Relaxed structures: Ni3Sn2 with Pt on 1 of 12 Ni sites

The cell and atoms relaxed within their starting symmetry. The learned potential PET-MAD chose the sites of any additives.

The crystal (Ni11PtSn8), relaxed in r2SCAN:
20
Lattice="5.1972 -0.0023 0.0088 -0.0031 7.1457 0.012 0.0138 0.0137 8.1719" pbc="T T T"
Sn 1.278 6.718 0.77
Ni 0.018 1.875 1.003
Ni 2.565 1.88 1.015
Ni 1.293 4.227 1.028
Sn 3.928 4.212 1.104
Ni 1.281 0.662 3.031
Sn 3.904 0.771 2.97
Ni 0.026 5.465 3.09
Pt 2.603 5.458 3.081
Sn 1.26 3.101 3.278
Sn 3.962 4.02 4.952
Ni 2.624 1.715 5.098
Ni 5.185 1.704 5.123
Ni 3.926 6.52 5.171
Sn 1.304 6.529 5.299
Sn 1.311 2.896 7.03
Ni 3.897 2.879 7.137
Ni 2.629 5.26 7.168
Ni 5.188 5.256 7.164
Sn 3.896 0.422 7.415
